Relaxed crystal structures

TaO(AsO4) (Pnma), relaxed in HSE06:
{"group": "Pnma", "cell": {"a": 11.661, "b": 5.501, "c": 6.874}, "sites": [["Ta", "4c", 0.0592, 0.25, 0.1608], ["As", "4c", 0.346, 0.25, 0.9711], ["O", "4a", 0, 0, 0], ["O", "4c", 0.2057, 0.25, 0.0205], ["O", "4c", 0.4166, 0.25, 0.1825], ["O", "8d", 0.1239, 0.0001, 0.3465]]}

KAs8O12(AsF6) (Pmmm), relaxed in HSE06:
{"group": "Pmmm", "cell": {"a": 5.31, "b": 9.113, "c": 11.775}, "sites": [["K", "1a", 0, 0, 0], ["As", "1c", 0, 0, 0.5], ["As", "4u", 0, 0.3339, 0.233], ["As", "4v", 0.5, 0.1687, 0.2371], ["O", "2s", 0.5, 0, 0.1593], ["O", "2r", 0, 0.5, 0.1536], ["O", "8A", 0.2469, 0.2454, 0.1562], ["F", "2q", 0, 0, 0.3499], ["F", "4z", 0.228, 0.1342, 0.5]]}

TaAs4O8F (P4mm), relaxed in HSE06:
{"group": "P4mm", "cell": {"a": 7.8, "c": 4.204}, "sites": [["Ta", "1a", 0, 0, 0], ["As", "4d", 0.3023, 0.3023, 0.2886], ["O", "4d", 0.1725, 0.1725, 0.0473], ["O", "4f", 0.2563, 0.5, 0.088], ["F", "1a", 0, 0, 0.5324]]}

BaGeAs8O12F6 (P2/m), relaxed in HSE06:
{"group": "P2/m", "cell": {"a": 5.339, "b": 10.354, "c": 9.078, "beta": 89.8}, "sites": [["Ba", "1a", 0, 0, 0], ["Ge", "1b", 0, 0.5, 0], ["As", "4o", 0.0044, 0.2434, 0.3335], ["As", "4o", 0.5052, 0.2497, 0.1702], ["O", "2j", 0.5, 0.1585, 0], ["O", "2k", 0, 0.1524, 0.5], ["O", "4o", 0.2506, 0.1542, 0.2446], ["O", "4o", 0.7612, 0.1542, 0.2417], ["F", "2i", 0, 0.3193, 0], ["F", "2n", 0.2705, 0.5, 0.112], ["F", "2n", 0.8133, 0.5, 0.1631]]}

CsAsCl2F2 (Cmcm), relaxed in HSE06:
{"group": "Cmcm", "cell": {"a": 5.781, "b": 9.523, "c": 15.419}, "sites": [["Cs", "4a", 0, 0, 0], ["As", "4c", 0, 0.3331, 0.25], ["Cl", "8f", 0, 0.34, 0.4092], ["F", "8g", 0.222, 0.4555, 0.25]]}

Cs3As4OCl6F7 (P1), relaxed in HSE06:
{"group": "P1", "cell": {"a": 10.532, "b": 9.736, "c": 8.55, "alpha": 104.79, "beta": 59.35, "gamma": 120.96}, "sites": [["Cs", "1a", 0.5, 0, 0.5], ["Cs", "1a", 0.1108, 0.3103, 0.5581], ["Cs", "1a", 0.7584, 0.6368, 0.4323], ["As", "1a", 0.9673, -0.0575, -0.084], ["As", "1a", 0.6547, 0.3581, -0.0308], ["As", "1a", 0.3947, 0.6463, -0.0264], ["As", "1a", 0.2184, 0.0444, 0.0718], ["O", "1a", 0.1632, -0.0093, -0.1069], ["Cl", "1a", 0.8962, 0.0138, 0.2808], ["Cl", "1a", 0.0638, -0.0895, 0.6087], ["Cl", "1a", 0.5023, 0.2784, 0.2973], ["Cl", "1a", 0.8013, 0.4072, 0.6437], ["Cl", "1a", 0.432, 0.6409, 0.2259], ["Cl", "1a", 0.3783, 0.6463, 0.694], ["F", "1a", 0.4122, 0.0433, 0.9153], ["F", "1a", 0.1317, 0.8505, 1.1469], ["F", "1a", 0.0095, 0.1386, -0.1004], ["F", "1a", 0.8044, 0.5373, 0.0085], ["F", "1a", 0.7584, 0.2507, -0.0709], ["F", "1a", 0.3985, 0.4635, -0.0962], ["F", "1a", 0.6096, 0.7614, -0.1483]]}

Rb3As4OCl6F7 (P1), relaxed in HSE06:
{"group": "P1", "cell": {"a": 10.237, "b": 9.303, "c": 8.389, "alpha": 104.76, "beta": 58.14, "gamma": 120.85}, "sites": [["Rb", "1a", 0.5, 0, 0.5], ["Rb", "1a", 0.1198, 0.3179, 0.549], ["Rb", "1a", 0.765, 0.6472, 0.4279], ["As", "1a", 0.9726, 0.954, 0.9058], ["As", "1a", 0.6729, 0.3749, 0.9608], ["As", "1a", 0.3956, 0.6474, 0.967], ["As", "1a", 0.2273, 0.0501, 0.0623], ["O", "1a", 0.1728, 0.9951, 0.8799], ["Cl", "1a", 0.8955, 0.0231, 0.2843], ["Cl", "1a", 0.0754, 0.922, 0.5899], ["Cl", "1a", 0.5194, 0.2887, 0.2987], ["Cl", "1a", 0.8242, 0.4288, 0.6262], ["Cl", "1a", 0.4401, 0.6472, 0.221], ["Cl", "1a", 0.3796, 0.6436, 0.6823], ["F", "1a", 0.4287, 0.0462, 0.8986], ["F", "1a", 0.1335, 0.8464, 0.1424], ["F", "1a", 0.0268, 0.1625, 0.8866], ["F", "1a", 0.8274, 0.5625, -0.0022], ["F", "1a", 0.7842, 0.2641, 0.9119], ["F", "1a", 0.3955, 0.454, 0.9019], ["F", "1a", 0.6199, 0.7636, 0.8324]]}

Rb3As4OBr2Cl4F7 (P1), relaxed in HSE06:
{"group": "P1", "cell": {"a": 10.366, "b": 9.574, "c": 8.482, "alpha": 105.31, "beta": 58.27, "gamma": 122.03}, "sites": [["Rb", "1a", 0.5, 0, 0.5], ["Rb", "1a", 0.1257, 0.3242, 0.5472], ["Rb", "1a", 0.7677, 0.6711, 0.4208], ["As", "1a", 0.9721, 0.9612, 0.9002], ["As", "1a", 0.6825, 0.3842, 0.9388], ["As", "1a", 0.3977, 0.6557, 0.9658], ["As", "1a", 0.2296, 0.0634, 0.0531], ["O", "1a", 0.1724, 1.0063, 0.8736], ["Cl", "1a", 0.8992, 0.0319, 0.2744], ["Cl", "1a", 0.0706, 0.9282, 0.5889], ["Br", "1a", 0.5165, 0.2911, 0.2934], ["Br", "1a", 0.8333, 0.4303, 0.5857], ["Cl", "1a", 0.44, 0.6566, 0.2173], ["Cl", "1a", 0.3828, 0.6535, 0.6809], ["F", "1a", 0.4284, 0.06, 0.8902], ["F", "1a", 0.135, 0.8643, 0.1337], ["F", "1a", 0.0245, 0.1646, 0.8813], ["F", "1a", 0.8347, 0.5735, 0.9748], ["F", "1a", 0.7969, 0.2831, 0.8925], ["F", "1a", 0.3968, 0.4672, 0.899], ["F", "1a", 0.6211, 0.773, 0.834]]}

Rb3As4OBr4Cl2F7 (P1), relaxed in r2SCAN:
{"group": "P1", "cell": {"a": 10.195, "b": 9.242, "c": 8.498, "alpha": 105.97, "beta": 59.33, "gamma": 121}, "sites": [["Rb", "1a", 0.5, 0, 0.5], ["Rb", "1a", 0.1422, 0.3354, 0.5342], ["Rb", "1a", 0.7884, 0.6691, 0.382], ["As", "1a", 0.9975, 0.9744, 0.8814], ["As", "1a", 0.6933, 0.3898, 0.9303], ["As", "1a", 0.429, 0.656, 0.9482], ["As", "1a", 0.2571, 0.0688, 0.0367], ["O", "1a", 0.1978, 0.0127, 0.8561], ["Br", "1a", 0.9162, 0.0606, 0.2624], ["Br", "1a", 0.0987, 0.9253, 0.5455], ["Br", "1a", 0.5308, 0.2833, 0.2735], ["Br", "1a", 0.8314, 0.4301, 0.5826], ["Cl", "1a", 0.4743, 0.6517, 0.2015], ["Cl", "1a", 0.4094, 0.6569, 0.6685], ["F", "1a", 0.4528, 0.0568, 0.8766], ["F", "1a", 0.1588, 0.8621, 0.1095], ["F", "1a", 0.0555, 0.1847, 0.857], ["F", "1a", 0.848, 0.581, 0.9725], ["F", "1a", 0.8104, 0.2818, 0.8762], ["F", "1a", 0.4058, 0.4507, 0.8902], ["F", "1a", 0.6509, 0.7526, 0.8157]]}

K3As4OBr2Cl4F7 (P1), relaxed in HSE06:
{"group": "P1", "cell": {"a": 10.166, "b": 9.237, "c": 8.464, "alpha": 102.88, "beta": 56.98, "gamma": 120.85}, "sites": [["K", "1a", 0.5, 0, 0.5], ["K", "1a", 0.1493, 0.3439, 0.543], ["K", "1a", 0.7691, 0.6757, 0.4377], ["As", "1a", 0.9755, 0.9578, 0.8829], ["As", "1a", 0.6955, 0.3816, 0.9144], ["As", "1a", 0.3945, 0.6614, 0.9674], ["As", "1a", 0.2243, 0.0482, 0.0404], ["O", "1a", 0.1778, -0.0037, 0.8559], ["Cl", "1a", 0.885, 0.0135, 0.2562], ["Cl", "1a", 0.0878, 0.9333, 0.565], ["Br", "1a", 0.5472, 0.3184, 0.2813], ["Br", "1a", 0.8399, 0.4108, 0.5515], ["Cl", "1a", 0.4344, 0.6759, 0.2223], ["Cl", "1a", 0.3878, 0.6504, 0.671], ["F", "1a", 0.4303, 0.0422, 0.8796], ["F", "1a", 0.1194, 0.8409, 0.1326], ["F", "1a", 0.0411, 0.171, 0.8542], ["F", "1a", 0.861, 0.5801, 0.9143], ["F", "1a", 0.8139, 0.2785, 0.8711], ["F", "1a", 0.3915, 0.4666, 0.9205], ["F", "1a", 0.6268, 0.7773, 0.8212]]}

K3As4OBr2Cl4F7 (P1), relaxed in HSEsol:
{"group": "P1", "cell": {"a": 9.888, "b": 9.08, "c": 8.22, "alpha": 104.7, "beta": 57.35, "gamma": 122.56}, "sites": [["K", "1a", 0.5, 0, 0.5], ["K", "1a", 0.1341, 0.3213, 0.5322], ["K", "1a", 0.7665, 0.6768, 0.4319], ["As", "1a", 0.9745, 0.9616, 0.892], ["As", "1a", 0.6963, 0.391, 0.9163], ["As", "1a", 0.3954, 0.6523, 0.9592], ["As", "1a", 0.2413, 0.0606, 0.0453], ["O", "1a", 0.1851, 0.0043, 0.86], ["Cl", "1a", 0.9011, 0.0339, 0.273], ["Cl", "1a", 0.0807, 0.9272, 0.57], ["Br", "1a", 0.5356, 0.3037, 0.2851], ["Br", "1a", 0.8472, 0.4261, 0.5494], ["Cl", "1a", 0.4539, 0.6591, 0.2066], ["Cl", "1a", 0.3782, 0.6483, 0.6693], ["F", "1a", 0.4472, 0.0485, 0.8764], ["F", "1a", 0.1298, 0.8484, 0.136], ["F", "1a", 0.0437, 0.1792, 0.8625], ["F", "1a", 0.8642, 0.5949, 0.9339], ["F", "1a", 0.819, 0.2887, 0.8679], ["F", "1a", 0.4163, 0.4657, 0.8793], ["F", "1a", 0.6307, 0.7936, 0.8183]]}

K3As4OBr2Cl4F7 (P1), relaxed in HSE06:
{"group": "P1", "cell": {"a": 8.457, "b": 11.637, "c": 8.464, "alpha": 110.99, "beta": 58.81, "gamma": 130.27}, "sites": [["K", "1a", 0.5, 0, 0.5], ["K", "1a", 0.138, 0.2621, 0.6948], ["K", "1a", 0.7867, 0.6813, 0.3581], ["As", "1a", 0.9358, 0.9405, 0.9377], ["As", "1a", 0.0727, 0.5183, 0.3711], ["As", "1a", 0.1966, 0.637, 0.7229], ["As", "1a", 0.5589, 0.2988, 0.0899], ["O", "1a", 0.2301, 0.6546, 0.5073], ["Cl", "1a", 0.917, 0.973, 0.2395], ["Cl", "1a", 0.0302, -0.0599, 0.6033], ["Br", "1a", 0.5105, 0.4912, 0.0757], ["Br", "1a", 0.6744, 0.1352, 0.1024], ["Cl", "1a", 0.2663, 0.6999, 0.1753], ["Cl", "1a", -0.1574, 0.323, 0.6637], ["F", "1a", 0.1147, 0.884, 0.8571], ["F", "1a", 0.8241, 0.4541, 0.0916], ["F", "1a", 0.1583, 0.1316, 0.906], ["F", "1a", 0.4311, 0.3076, 0.3346], ["F", "1a", 0.846, 0.5373, 0.4946], ["F", "1a", 0.3514, 0.5582, 0.6375], ["F", "1a", 0.4477, 0.8196, 0.7028]]}

K3As4OBr2Cl4F7 (P1), relaxed in HSE06:
{"group": "P1", "cell": {"a": 7.572, "b": 11.727, "c": 9.143, "alpha": 113.03, "beta": 58.28, "gamma": 127.04}, "sites": [["K", "1a", 0.5, 0, 0.5], ["K", "1a", 0.3004, 0.3607, 0.8489], ["K", "1a", 0.7169, 0.6818, 0.4304], ["As", "1a", 0.9342, 0.9569, 0.9345], ["As", "1a", 0.0179, 0.5104, 0.442], ["As", "1a", 0.1367, 0.6132, 0.7681], ["As", "1a", 0.5743, 0.2842, 0.1455], ["O", "1a", 0.2173, 0.6234, 0.5512], ["Br", "1a", 0.9394, 0.9339, 0.2039], ["Br", "1a", 0.0063, 1.0178, 0.6525], ["Cl", "1a", 0.4851, 0.4537, 0.1493], ["Cl", "1a", 0.712, 0.148, 0.1654], ["Cl", "1a", 0.2211, 0.698, 0.274], ["Cl", "1a", 0.7754, 0.3279, 0.6589], ["F", "1a", 0.0925, 0.8634, 0.7999], ["F", "1a", 0.88, 0.4024, 0.0353], ["F", "1a", 0.2009, 0.1216, 0.9246], ["F", "1a", 0.5756, 0.3695, 0.3506], ["F", "1a", 0.803, 0.5665, 0.587], ["F", "1a", 0.2834, 0.5191, 0.711], ["F", "1a", 0.4049, 0.775, 0.7662]]}
